Relaxed structures from a DFT study of Y on Si's site in SiO2 (P3221)

They can include metastable forms and reference structures, such as a clean host or a free molecule. Learned potentials proposed many of the starting structures, and made any amorphous part.

A periodic cell (O96Si47Y, charge -1), relaxed in HSEsol:
144
Lattice="-12.3311 4.2716 0 -2.4662 -12.8149 0 7.3987 4.2716 10.8366" pbc="T T T"
Si -6.123 -2.008 0.009
Si -1.211 -1.948 0.008
Si -8.621 2.192 0.017
Si -8.507 -6.34 0.099
Si -11.157 -1.728 0.101
O -6.99 -6.274 0.636
O -11.977 -6.17 0.618
O -2.12 -5.92 0.638
O -9.613 -1.678 0.599
O -4.646 -10.352 0.654
O -4.705 -1.733 0.71
O -7.173 2.436 0.669
O -12.115 2.544 0.711
O -2.157 -11.092 1.098
O -4.508 -6.852 1.142
O -7.178 -2.47 1.127
O -2.24 -2.488 1.124
O -4.668 1.781 1.127
O -9.493 -6.947 1.245
O -9.66 1.756 1.169
O -11.994 -2.124 1.431
Si -3.584 -10.802 1.783
Si -5.97 -6.671 1.786
Si -10.958 -6.605 1.799
Si -8.63 -2.196 1.761
Si -3.659 -2.217 1.83
Si -11.095 2.029 1.844
Si -6.11 2.012 1.795
Si -1.193 -6.354 1.879
O -1.681 -7.785 2.406
O -6.47 -8.022 2.498
O -11.51 -7.944 2.491
O -4.161 -3.582 2.509
O 0.675 -3.577 2.539
O -9.143 -3.538 2.471
O -6.575 0.644 2.488
O -1.644 0.69 2.528
O -3.45 -9.634 2.882
O -5.923 -5.51 2.889
O -10.91 -5.417 2.893
O -8.518 -1.056 2.901
O -3.527 -1.065 2.943
O -6.018 3.164 2.911
O 1.395 -1.124 2.992
O -1.286 -5.279 3.073
Si -7.53 -8.552 3.587
Si -2.542 -8.498 3.558
Si -10.025 -4.269 3.59
Si -5.101 -4.328 3.581
Si -7.523 -0.016 3.605
Si -9.97 4.252 3.643
Si -0.234 -4.232 3.697
Si -2.598 0.038 3.651
O -8.445 -7.376 4.188
O -6.197 -3.306 4.164
O -3.49 -7.435 4.3
O -10.982 -3.202 4.316
O -8.387 1.113 4.347
O 1.463 1.135 4.296
O -3.531 1.158 4.333
O -1.122 -3.125 4.426
O -1.497 -9.126 4.604
O -9.069 -4.914 4.719
O -4.182 -4.945 4.749
O -6.592 -0.756 4.682
O 0.744 -4.957 4.751
O -1.692 -0.637 4.786
O -9.027 3.605 4.778
O -4.231 3.635 4.799
Si -6.152 -2.169 5.302
Si -8.543 -6.285 5.368
Si -3.641 -6.295 5.429
Si 1.26 -6.318 5.429
Si 1.42 2.346 5.355
Si -1.22 -1.969 5.54
Si -8.51 2.252 5.475
Si -3.589 2.322 5.451
O -4.642 -2.112 5.817
O -7.1 -6.057 6.035
O 2.866 2.551 6.026
O -2.116 2.701 5.959
O -2.215 -6.005 6.11
O -9.627 -1.783 6.09
O 0.25 -1.744 6.148
O -7.081 2.513 6.167
O -7.15 -2.551 6.503
O 0.387 2.016 6.514
O -7.07 6.025 6.534
O -4.668 -6.809 6.56
O 0.239 -6.784 6.58
O 2.744 -2.493 6.573
O -2.239 -2.441 6.691
O -4.557 1.864 6.664
Si -1.116 2.076 7.084
Si -6.122 -6.582 7.204
Si -1.196 -6.505 7.25
Si -3.799 -2.475 7.152
Si -8.557 -2.239 7.205
Si 3.828 2.034 7.207
Si 1.307 -2.238 7.25
Si -6.021 2.076 7.311
O -1.607 0.65 7.488
O -4.194 -3.95 7.711
O -4.189 4.863 7.847
O -1.738 -7.863 7.905
O 3.28 -7.856 7.925
O 0.806 -3.608 7.92
O -6.483 0.661 7.909
O 3.274 0.685 7.885
O 3.939 -5.351 8.304
O -4.124 -1.467 8.304
O -1.092 3.112 8.34
O -6.088 -5.521 8.412
O -1.058 -5.382 8.389
O 1.431 -1.105 8.377
O 3.92 3.16 8.354
O -6.022 3.197 8.469
Si 2.325 -8.498 9.044
Si -5.089 -4.394 8.978
Si -7.422 -0.014 9.019
Y -2.865 0.013 9.01
Si 2.361 0.016 9.036
Si -0.187 4.239 9.021
Si -0.144 -4.242 9.056
Si -5.113 4.38 9.08
O -6.072 5.568 9.604
O 1.355 -7.375 9.659
O -5.989 -3.245 9.65
O -1.097 -3.134 9.704
O 3.997 -3.148 9.695
O 1.435 1.124 9.726
O -1.144 5.315 9.734
O -4.036 1.521 9.787
O -4.155 -4.991 10.147
O 0.787 3.618 10.142
O 0.799 -4.888 10.197
O -6.539 -0.726 10.153
O 3.286 -0.664 10.163
O 5.675 3.728 10.253
O -4.219 3.996 10.369
O -1.604 -0.649 10.517
Si 1.298 -6.273 10.834
Si -6.032 -2.11 10.789
Si 3.857 -2.013 10.82
